Relaxed surfaces of Ni4GeTe7 (P3m1)

Miller indices refer to the conventional cell with roughly a = 7.6 Å, c = 5.3 Å. A slab's termination, or an adsorbate's site, needn't be the most stable one. Unless it was free, the lattice is the bulk crystal's, which may come from another functional.

A (0001) slab (2 Ge, 8 Ni and 14 Te atoms), relaxed in r2SCAN with the first 8 atoms held:
24
Lattice="7.6625 0 0 -3.8313 6.6359 0 0 0 22.6011" pbc="T T F"
Ge 3.831 2.212 9.595
Te 0 2.256 9.96
Te -1.877 5.508 9.96
Te 1.877 5.508 9.96
Te 0 4.424 12.642
Te 1.943 1.122 12.928
Te 5.719 1.122 12.928
Te 3.831 4.392 12.928
Te 0 4.424 7.155
Te 1.94 1.12 7.415
Te 5.723 1.12 7.415
Te 3.831 4.396 7.415
Ni -1.86 3.35 8.636
Ni 1.86 3.35 8.636
Ni 0 6.572 8.636
Ni 0 0 8.703
Ni -1.85 3.356 14.134
Ni 1.85 3.356 14.134
Ni 0 6.56 14.134
Ni 0 0 14.196
Ge 3.831 2.212 15.056
Te 0 2.243 15.492
Te -1.889 5.514 15.492
Te 1.889 5.514 15.492
